Relaxed structures: R-3m RbErS2(10-11) on P63/mmc MoTe2(0001)

4 cells of RbErS2(10-11) on 11 of MoTe2(0001), with [2-31-1] along [5-4-10]; the film is strained by +2.1% and −4.8% in the plane and +0.4% along its normal. The learned potential PET-MAD placed the film on the substrate, for up to three pairs of terminations. DFT then relaxed up to 6 Å on each side of the interface, with the rest of the substrate held and the rest of the film rigid, and the same atoms of each slab alone.

The interface (24 Er, 44 Mo, 24 Rb, 48 S and 88 Te atoms), relaxed in r2SCAN+rVV10:
228
Lattice="-1.7729 9.2123 0 -12.4104 -3.0708 0 0 0 64" pbc="T T F"
Te -10.642 -2.047 7.588
Te -12.415 1.024 7.588
Te -8.87 1.024 7.588
Te -5.324 1.024 7.588
Te -1.778 1.024 7.588
Te -10.642 4.094 7.588
Te -7.097 4.094 7.588
Te -3.551 4.094 7.588
Te -8.87 7.165 7.588
Te -5.324 7.165 7.588
Te -1.778 7.165 7.588
Mo -12.417 -1.023 9.377
Mo -8.872 -1.023 9.377
Mo -5.326 -1.023 9.377
Mo -10.644 2.048 9.377
Mo -7.099 2.048 9.377
Mo -3.553 2.048 9.377
Mo -12.417 5.119 9.377
Mo -8.872 5.119 9.377
Mo -5.326 5.119 9.377
Mo -1.78 5.119 9.377
Mo -3.553 8.19 9.377
Te -10.643 -2.047 11.171
Te -12.416 1.024 11.171
Te -8.87 1.023 11.171
Te -5.325 1.024 11.171
Te -1.779 1.024 11.171
Te -10.643 4.094 11.171
Te -7.098 4.094 11.171
Te -3.552 4.094 11.171
Te -8.87 7.165 11.171
Te -5.325 7.165 11.171
Te -1.779 7.165 11.171
Te -12.41 -1.024 14.649
Te -8.865 -1.024 14.649
Te -5.319 -1.024 14.649
Te -10.637 2.047 14.649
Te -7.092 2.047 14.649
Te -3.546 2.047 14.649
Te -12.41 5.118 14.649
Te -8.865 5.118 14.649
Te -5.319 5.118 14.649
Te -1.773 5.118 14.649
Te -3.546 8.189 14.649
Mo -10.637 -2.047 16.445
Mo -12.41 1.024 16.445
Mo -8.865 1.024 16.445
Mo -5.319 1.024 16.445
Mo -1.773 1.024 16.445
Mo -10.637 4.094 16.445
Mo -7.092 4.094 16.445
Mo -3.546 4.094 16.445
Mo -8.865 7.165 16.445
Mo -5.319 7.165 16.445
Mo -1.773 7.165 16.445
Te -12.41 -1.024 18.24
Te -8.865 -1.024 18.24
Te -5.319 -1.024 18.24
Te -10.637 2.047 18.24
Te -7.092 2.047 18.24
Te -3.546 2.047 18.24
Te -12.41 5.118 18.24
Te -8.865 5.118 18.24
Te -5.319 5.118 18.24
Te -1.773 5.118 18.24
Te -3.546 8.189 18.24
Te -10.637 -2.047 21.769
Te -12.41 1.024 21.769
Te -8.865 1.024 21.769
Te -5.319 1.024 21.769
Te -1.773 1.024 21.769
Te -10.637 4.094 21.769
Te -7.092 4.094 21.769
Te -3.546 4.094 21.769
Te -8.865 7.165 21.769
Te -5.319 7.165 21.769
Te -1.773 7.165 21.769
Mo -12.41 -1.024 23.564
Mo -8.865 -1.024 23.564
Mo -5.319 -1.024 23.564
Mo -10.637 2.047 23.564
Mo -7.092 2.047 23.564
Mo -3.546 2.047 23.564
Mo -12.41 5.118 23.564
Mo -8.865 5.118 23.564
Mo -5.319 5.118 23.564
Mo -1.773 5.118 23.564
Mo -3.546 8.189 23.564
Te -10.637 -2.047 25.36
Te -12.41 1.024 25.36
Te -8.865 1.024 25.36
Te -5.319 1.024 25.36
Te -1.773 1.024 25.36
Te -10.637 4.094 25.36
Te -7.092 4.094 25.36
Te -3.546 4.094 25.36
Te -8.865 7.165 25.36
Te -5.319 7.165 25.36
Te -1.773 7.165 25.36
Te -12.408 -1.045 28.847
Te -5.309 -1.046 28.84
Te -10.631 2.023 28.83
Te -7.09 2.022 28.836
Te -3.543 2.028 28.842
Te -12.409 5.115 28.83
Te -8.86 5.091 28.843
Te -5.314 5.101 28.831
Te -3.551 8.177 28.837
Te -8.865 -1.032 28.85
Te -1.762 5.113 28.85
Mo -10.634 -2.067 30.643
Mo -12.386 1.004 30.634
Mo -8.864 1.024 30.645
Mo -5.324 1.003 30.631
Mo -1.774 0.999 30.64
Mo -10.657 4.061 30.621
Mo -7.068 4.06 30.63
Mo -3.555 4.08 30.626
Mo -5.309 7.137 30.64
Mo -8.858 7.151 30.625
Mo -1.772 7.186 30.629
Te -12.407 -1.045 32.431
Te -8.859 -1.033 32.422
Te -5.309 -1.043 32.423
Te -7.082 2.026 32.443
Te -3.553 2.028 32.417
Te -12.402 5.105 32.44
Te -8.865 5.069 32.375
Te -5.313 5.092 32.44
Te -1.766 5.135 32.377
Te -3.548 8.171 32.447
Te -10.637 2.037 32.451
Rb -1.814 3.409 35.41
Rb -8.835 6.733 35.402
S -11.043 0.325 36.051
S -1.279 0.383 36.087
S -8.422 3.53 36.094
S -5.724 6.509 36.093
Er -11.411 -2.024 37.23
Er -8.811 1.155 37.202
Er -6.125 4.146 37.223
Er -3.462 7.252 37.219
S -8.782 -1.51 38.003
S -6.196 1.538 37.983
S -13.261 4.594 38.016
S -3.471 4.598 37.994
Rb -3.022 1.548 38.627
Rb -10.099 4.656 38.648
Rb -12.672 1.616 38.658
Rb -7.348 7.777 38.695
S -12.174 -1.39 39.641
S -6.853 4.755 39.649
S -9.522 1.683 39.653
S -4.193 7.812 39.657
Er -9.607 -0.908 40.535
Er -6.954 2.165 40.525
Er -4.283 5.226 40.536
Er -1.63 8.304 40.531
S -7.095 -0.4 41.451
S -4.436 2.671 41.451
S -11.527 5.742 41.451
S -1.776 5.742 41.451
Rb -3.903 -0.276 42.237
Rb -10.995 2.795 42.237
Rb -1.244 2.795 42.237
Rb -8.335 5.866 42.237
S -10.465 -0.149 43.022
S -0.714 -0.149 43.022
S -7.805 2.921 43.022
S -5.146 5.992 43.022
Er -7.92 0.34 43.956
Er -5.26 3.41 43.956
Er -12.352 6.481 43.956
Er -2.601 6.481 43.956
S -5.376 0.825 44.89
S -12.468 3.895 44.89
S -2.717 3.895 44.89
S -9.809 6.966 44.89
Rb -11.935 0.949 45.676
Rb -2.184 0.949 45.676
Rb -9.276 4.019 45.676
Rb -6.617 7.09 45.676
S -11.405 -1.996 46.462
S -8.746 1.075 46.462
S -6.087 4.146 46.462
S -3.427 7.216 46.462
Er -8.86 -1.507 47.395
Er -6.201 1.564 47.395
Er -13.293 4.635 47.395
Er -3.542 4.635 47.395
S -6.317 -1.022 48.33
S -3.658 2.049 48.33
S -10.749 5.12 48.33
S -0.998 5.12 48.33
Rb -10.217 2.173 49.116
Rb -0.466 2.173 49.116
Rb -7.557 5.244 49.116
Rb -4.898 8.315 49.116
S -9.687 -0.772 49.901
S -7.027 2.299 49.901
S -4.368 5.37 49.901
S -1.708 8.441 49.901
Er -7.153 -0.277 50.861
Er -4.513 2.801 50.869
Er -11.604 5.871 50.869
Er -1.835 5.864 50.861
S -4.563 0.192 51.734
S -1.92 3.247 51.728
S -11.654 3.263 51.734
S -9.011 6.318 51.728
Rb -1.403 0.241 52.749
Rb -11.083 0.278 52.749
Rb -8.495 3.312 52.749
Rb -5.764 6.42 52.749
S -7.904 0.33 53.427
S -2.585 6.472 53.427
S -5.321 3.401 53.488
S -12.412 6.472 53.488
Er -5.26 0.713 54.233
Er -12.352 3.784 54.233
Er -2.643 3.851 54.197
Er -9.734 6.922 54.197
S -12.729 1.389 55.331
S -7.41 7.531 55.331
S -2.976 1.48 55.371
S -10.068 4.551 55.371
Rb -12.346 -1.59 56.372
Rb -7.027 4.552 56.372

The strained slab of R-3m RbErS2(10-11) alone (24 Er, 24 Rb and 48 S atoms), relaxed in r2SCAN+rVV10:
96
Lattice="-1.7729 9.2123 0 -12.4104 -3.0708 0 0 0 34.56" pbc="T T F"
Rb -1.696 3.382 6.655
Rb -8.789 6.45 6.653
S -11.063 0.324 7.685
S -1.303 0.401 7.71
S -8.395 3.471 7.711
S -5.744 6.465 7.684
Er -8.799 1.102 8.824
Er -3.48 7.244 8.823
Er -11.425 -2.029 8.853
Er -6.106 4.112 8.853
S -8.762 -1.566 9.548
S -3.443 4.576 9.548
S -6.179 1.507 9.609
S -13.271 4.578 9.609
Rb -2.999 1.544 10.248
Rb -10.09 4.615 10.25
Rb -12.676 1.589 10.258
Rb -7.358 7.73 10.256
S -12.145 -1.42 11.273
S -9.502 1.635 11.269
S -6.827 4.722 11.273
S -4.184 7.777 11.269
Er -9.574 -0.954 12.139
Er -6.929 2.124 12.14
Er -4.255 5.188 12.139
Er -1.611 8.266 12.14
S -7.068 -0.443 13.061
S -4.408 2.628 13.061
S -11.5 5.698 13.061
S -1.749 5.698 13.061
Rb -3.876 -0.319 13.847
Rb -10.967 2.752 13.847
Rb -1.216 2.752 13.847
Rb -8.308 5.823 13.847
S -10.437 -0.193 14.633
S -7.778 2.878 14.633
S -5.118 5.949 14.633
S -2.459 9.02 14.633
Er -7.892 0.296 15.567
Er -5.233 3.367 15.567
Er -12.324 6.438 15.567
Er -2.573 6.438 15.567
S -5.349 0.781 16.501
S -12.44 3.852 16.501
S -2.689 3.852 16.501
S -9.781 6.923 16.501
Rb -11.908 0.905 17.287
Rb -2.157 0.905 17.287
Rb -9.248 3.976 17.287
Rb -6.589 7.047 17.287
S -11.378 -2.039 18.073
S -8.718 1.032 18.073
S -6.059 4.102 18.073
S -3.4 7.173 18.073
Er -8.833 -1.55 19.006
Er -6.173 1.521 19.006
Er -13.265 4.592 19.006
Er -3.514 4.592 19.006
S -6.289 -1.065 19.941
S -13.381 2.006 19.941
S -3.63 2.006 19.941
S -10.722 5.076 19.941
Rb -10.189 2.13 20.727
Rb -0.438 2.13 20.727
Rb -7.53 5.201 20.727
Rb -4.87 8.271 20.727
S -9.659 -0.815 21.512
S -7 2.256 21.512
S -4.34 5.327 21.512
S -1.681 8.398 21.512
Er -7.126 -0.321 22.472
Er -4.485 2.757 22.479
Er -11.577 5.828 22.479
Er -1.807 5.821 22.472
S -4.535 0.149 23.345
S -11.627 3.219 23.345
S -1.892 3.204 23.339
S -8.984 6.275 23.339
Rb -11.055 0.235 24.36
Rb -1.375 0.198 24.36
Rb -8.467 3.269 24.36
Rb -5.737 6.377 24.36
S -7.876 0.287 25.038
S -2.557 6.429 25.038
S -5.293 3.358 25.099
S -12.385 6.429 25.099
Er -5.232 0.67 25.844
Er -12.324 3.741 25.844
Er -2.615 3.808 25.808
Er -9.707 6.879 25.808
S -12.701 1.346 26.941
S -7.383 7.487 26.941
S -2.948 1.437 26.982
S -10.04 4.507 26.982
Rb -12.319 -1.633 27.983
Rb -7 4.508 27.983
